Relaxed surfaces of ZrAuGa (P-6m2)

Miller indices refer to the conventional cell with roughly a = 4.3 Å, c = 6.7 Å. A slab's termination, or an adsorbate's site, needn't be the most stable one. Unless it was free, the lattice is the bulk crystal's, which may come from another functional.

A (0001) slab (4 Au, 4 Ga and 4 Zr atoms), relaxed in PBEsol with the first 6 atoms held:
12
Lattice="4.3296 0 0 -2.1648 3.7495 0 0 0 26.9214" pbc="T T F"
Ga 2.165 1.25 10.845
Au 0 2.5 11.312
Zr 0 0 12.744
Au 0 2.5 14.177
Ga 2.165 1.25 14.644
Zr 0 0 16.083
Ga 2.165 1.25 7.902
Au 0 2.5 7.889
Zr 0 0 9.389
Ga 2.165 1.25 17.462
Au 0 2.5 18.217
Zr 0 0 19.119

A (0001) slab (8 Au, 8 Ga and 8 Zr atoms), relaxed in PBEsol:
24
Lattice="4.3296 0 0 0 7.4991 0 0 0 28.3541" pbc="T T F"
Zr 0 0.105 8.038
Au 2.165 6.245 8.964
Ga 0 4.983 9.266
Ga 2.165 1.229 9.533
Au 0 2.499 9.46
Zr 2.165 3.908 10.759
Zr 0 7.379 10.962
Ga 2.165 1.236 12.333
Ga 0 4.966 12.378
Au 0 2.486 12.612
Au 2.165 6.223 12.826
Zr 2.165 3.733 14.168
Zr 0 7.482 14.186
Au 0 2.474 15.528
Au 2.165 6.235 15.742
Ga 2.165 1.217 15.976
Ga 0 4.986 16.021
Zr 2.165 3.63 17.392
Zr 0 0.158 17.596
Ga 0 4.979 18.821
Au 2.165 6.249 18.895
Ga 2.165 1.234 19.088
Au 0 2.496 19.391
Zr 2.165 3.854 20.316

A (10-12) slab (10 Au, 10 Ga and 10 Zr atoms), relaxed in PBEsol with the first 8 atoms held:
30
Lattice="4.3296 0 0 0 10.0409 0 0 0 26.1533" pbc="T T F"
Ga 2.165 6.637 11.173
Au 2.165 4.459 12.487
Au 0 9.795 12.84
Zr 2.165 1.64 13.079
Zr 0 6.66 13.079
Ga 2.165 8.551 13.323
Ga 0 3.836 13.667
Au 0 1.659 14.98
Au 2.165 0.502 7.859
Au 0 5.504 7.981
Zr 0 2.315 8.185
Ga 2.165 4.177 8.15
Zr 2.165 7.425 8.255
Ga 0 9.462 8.587
Au 0 7.403 10.113
Au 2.165 2.587 10.299
Zr 0 4.483 10.584
Zr 2.165 9.518 10.625
Ga 0 1.38 10.879
Au 2.165 6.894 15.273
Zr 2.165 3.769 15.537
Zr 0 8.825 15.505
Ga 0 5.707 15.908
Ga 2.165 0.836 16.08
Au 0 3.74 17.622
Au 2.165 8.736 17.57
Zr 0 0.801 17.933
Zr 2.165 5.749 17.897
Ga 2.165 2.56 18.31
Ga 0 7.57 18.261

A (10-13) slab (12 Au, 12 Ga and 12 Zr atoms), relaxed in PBEsol with the first 15 atoms held:
36
Lattice="4.3296 0 0 2.1648 13.081 0 0 0 26.1699" pbc="T T F"
Ga 4.33 0.289 11.014
Au 4.33 6.289 11.328
Zr 4.33 3.408 11.372
Zr 2.165 8.337 12.329
Ga 2.165 5.453 12.367
Au 2.165 11.459 12.692
Ga 4.33 10.146 12.928
Au 2.165 3.065 13.242
Zr 2.165 0.184 13.286
Zr 4.33 5.112 14.243
Ga 4.33 2.228 14.281
Au 4.33 8.235 14.606
Ga 2.165 6.922 14.842
Zr 2.165 10.041 15.2
Au 2.165 12.922 15.156
Au 2.165 0.075 7.902
Zr 4.33 10.259 7.857
Zr 4.33 1.739 8.564
Ga 2.165 11.933 8.592
Ga 2.165 3.496 8.798
Au 4.33 4.79 8.934
Au 2.165 9.333 9.196
Zr 2.165 6.557 9.498
Ga 4.33 8.674 10.419
Zr 4.33 11.557 10.49
Au 2.165 1.615 10.728
Zr 2.165 1.856 16.222
Ga 4.33 11.989 16.151
Au 2.165 4.783 16.303
Ga 4.33 3.592 16.848
Zr 4.33 6.653 16.925
Au 4.33 9.6 17.211
Ga 2.165 8.32 17.679
Zr 2.165 11.533 17.931
Au 4.33 1.352 18.099
Ga 2.165 0.087 18.676

A (20-23) slab (16 Au, 16 Ga and 16 Zr atoms), relaxed in PBEsol with the first 18 atoms held:
48
Lattice="4.3296 0 0 2.1648 17.4603 0 0 0 26.7429" pbc="T T F"
Au 4.33 10.728 11.39
Zr 2.165 12.629 11.357
Ga 4.33 14.887 11.624
Au 2.165 5.397 11.802
Ga 2.165 9.566 12.045
Zr 4.33 7.66 12.074
Au 4.33 0.79 12.823
Zr 2.165 2.691 12.79
Ga 4.33 4.949 13.058
Au 4.33 12.92 13.235
Zr 2.165 15.183 13.507
Ga 4.33 17.088 13.479
Zr 4.33 10.214 14.224
Au 2.165 8.313 14.257
Ga 2.165 12.472 14.492
Au 4.33 2.982 14.669
Zr 2.165 5.245 14.941
Ga 4.33 7.15 14.912
Au 2.165 0.021 7.624
Au 2.165 13.127 8.63
Zr 4.33 14.948 8.645
Ga 2.165 17.371 8.759
Ga 4.33 11.842 8.948
Au 4.33 8.242 9.161
Zr 2.165 10.067 9.292
Au 2.165 3.261 10.028
Zr 4.33 5.254 10.01
Ga 2.165 7.286 10.065
Ga 4.33 2.049 10.436
Au 2.165 15.401 10.426
Zr 2.165 0.179 10.68
Zr 4.33 0.241 15.602
Au 4.33 15.755 15.643
Ga 2.165 2.409 15.888
Au 2.165 10.457 16.083
Ga 2.165 14.634 16.377
Zr 4.33 12.603 16.45
Au 4.33 5.545 16.978
Zr 2.165 7.563 16.98
Ga 4.33 9.518 17.342
Au 2.165 0.502 17.639
Zr 4.33 2.693 17.703
Ga 2.165 4.464 17.854
Zr 4.33 15.085 18.383
Ga 2.165 16.941 18.508
Au 2.165 13.324 18.616
Zr 2.165 10.59 18.835
Ga 4.33 12.136 19.426
